Relaxed surfaces of CdHgSe2 (I-42d)

Miller indices refer to the conventional cell with roughly a = 6.1 Å, c = 12.2 Å. A slab's termination, or an adsorbate's site, needn't be the most stable one. Unless it was free, the lattice is the bulk crystal's, which may come from another functional.

A (110) slab (6 Cd, 6 Hg and 12 Se atoms), relaxed in r2SCAN+rVV10:
24
Lattice="7.5043 0 0 -2.5169 7.0696 0 0 0 25.2214" pbc="T T F"
Se 3.754 2.67 7.013
Se -1.212 6.132 6.951
Hg 3.487 0.219 7.814
Cd 5.979 3.709 7.844
Hg -2.477 7.041 9.029
Cd 2.54 3.473 9.187
Se 0.075 2.583 9.526
Se 2.568 6.11 9.506
Se 3.827 2.582 11.393
Se -1.211 6.177 11.393
Cd 1.285 7.008 11.691
Hg -1.212 3.567 11.782
Hg 2.54 3.567 13.439
Cd -2.467 7.008 13.53
Se 0.075 2.582 13.829
Se 2.541 6.177 13.829
Se 3.827 2.583 15.695
Se -1.184 6.11 15.715
Cd -1.212 3.473 16.034
Hg 1.275 7.041 16.193
Hg 7.239 0.219 17.407
Cd 2.227 3.709 17.377
Se 0.002 2.67 18.209
Se 2.54 6.132 18.27

A (102) slab (10 Cd, 10 Hg and 20 Se atoms), relaxed in r2SCAN+rVV10:
40
Lattice="6.1178 0 0 0 17.3237 0 0 0 23.0685" pbc="T T F"
Se 1.537 4.355 6.966
Se 1.534 8.66 6.99
Se 1.48 12.944 7.04
Se 1.48 17.321 7.002
Hg 2.705 2.154 7.726
Cd 2.756 6.505 7.739
Hg 2.66 15.138 7.736
Cd 2.745 10.816 7.77
Cd 0.104 0.011 9.25
Hg 0.204 4.361 9.223
Hg 0.223 8.65 9.255
Cd 0.113 12.979 9.286
Se 4.724 2.194 9.376
Se 4.712 6.506 9.424
Se 4.722 10.804 9.43
Se 4.715 15.157 9.361
Se 1.587 0.042 11.485
Cd 3.165 2.186 11.503
Se 1.606 4.336 11.534
Se 1.568 12.998 11.534
Hg 3.121 15.178 11.499
Cd 3.165 6.486 11.566
Se 1.587 8.629 11.584
Hg 3.121 10.818 11.57
Se 4.712 2.165 13.644
Se 4.722 15.192 13.638
Se 4.724 6.478 13.692
Se 4.715 10.839 13.707
Hg 0.223 0.022 13.813
Hg 0.204 4.311 13.846
Cd 0.104 8.66 13.819
Cd 0.113 13.016 13.782
Cd 2.756 2.167 15.329
Hg 2.705 6.518 15.343
Hg 2.66 10.858 15.333
Cd 2.745 15.18 15.298
Se 1.48 13.052 16.029
Se 1.534 0.012 16.078
Se 1.537 4.317 16.102
Se 1.48 8.675 16.067

A (100) slab (8 Cd, 8 Hg and 16 Se atoms), relaxed in r2SCAN+rVV10:
32
Lattice="6.1178 0 0 0 12.2639 0 0 0 26.6155" pbc="T T F"
Hg 6.1 6.134 8.504
Cd 0.015 0.009 8.571
Se 1.741 1.763 8.629
Se 4.365 4.405 8.635
Se 1.727 7.852 8.658
Se 4.412 10.515 8.651
Hg 3.069 0.009 10.198
Hg 6.116 3.079 10.227
Cd 3.044 6.12 10.237
Cd 6.114 9.175 10.237
Se 4.626 1.495 11.797
Se 1.493 4.644 11.8
Se 4.647 7.584 11.769
Se 1.46 10.786 11.761
Hg 3.079 9.203 13.123
Cd 3.052 3.065 13.208
Cd 6.111 0.001 13.408
Hg 0.02 6.127 13.493
Se 1.568 1.571 14.819
Se 1.588 7.746 14.846
Se 4.552 10.685 14.816
Se 4.519 4.544 14.855
Hg 0.01 3.057 16.417
Cd 3.055 6.155 16.378
Cd 6.103 9.21 16.378
Hg 3.057 12.251 16.389
Se 4.8 1.303 17.986
Cd 3.073 3.057 18.044
Se 1.353 4.815 17.964
Se 4.786 7.478 17.958
Se 1.306 10.925 17.981
Hg 3.041 9.196 18.112

A (101) slab (12 Cd, 12 Hg and 24 Se atoms), relaxed in r2SCAN+rVV10 with the first 22 atoms held:
48
Lattice="7.5043 0 0 -2.5169 11.1729 0 0 0 30.8032" pbc="T T F"
Hg 5.011 4.463 11.98
Hg 0 10.049 11.98
Se 1.272 1.128 12.664
Se 3.766 6.714 12.664
Hg 6.269 0.551 13.349
Hg 1.258 6.138 13.349
Se 5.009 2.789 14.05
Se -0.002 8.375 14.05
Cd 2.517 2.226 14.717
Cd 5.011 7.813 14.717
Se 1.257 4.443 15.402
Se 3.75 10.03 15.402
Cd 6.269 3.901 16.086
Cd 1.258 9.488 16.086
Se 2.53 0.545 16.753
Se 5.024 6.132 16.753
Hg 2.517 5.576 17.455
Hg -2.494 11.163 17.455
Se 6.282 2.241 18.139
Se 1.272 7.827 18.139
Hg 3.775 1.665 18.823
Hg -1.235 7.251 18.823
Se 1.494 10.594 7.162
Hg 1.945 0.5 7.886
Se 0.044 2.056 8.346
Se 2.533 7.451 8.427
Cd 5.369 0.709 8.9
Hg 3.254 5.186 9.052
Cd 0.298 7.239 9.739
Se -1.325 9.192 9.821
Se 3.865 2.991 10.015
Cd 1.197 2.72 10.596
Cd 3.808 8.434 10.627
Se 0.026 5.072 11.217
Se 2.516 10.653 11.28
Se 2.483 3.877 19.54
Se 5.084 9.573 19.569
Cd -0.056 3.39 20.238
Cd 2.625 8.822 20.173
Se 1.028 10.975 20.762
Se -1.124 5.667 20.968
Cd 3.811 5.513 21.053
Hg 5.487 0.867 21.828
Cd -1.465 10.582 21.94
Se 2.797 7.447 22.413
Se 0.115 1.871 22.453
Hg 0.337 7.714 22.79
Se -1.618 8.819 23.757
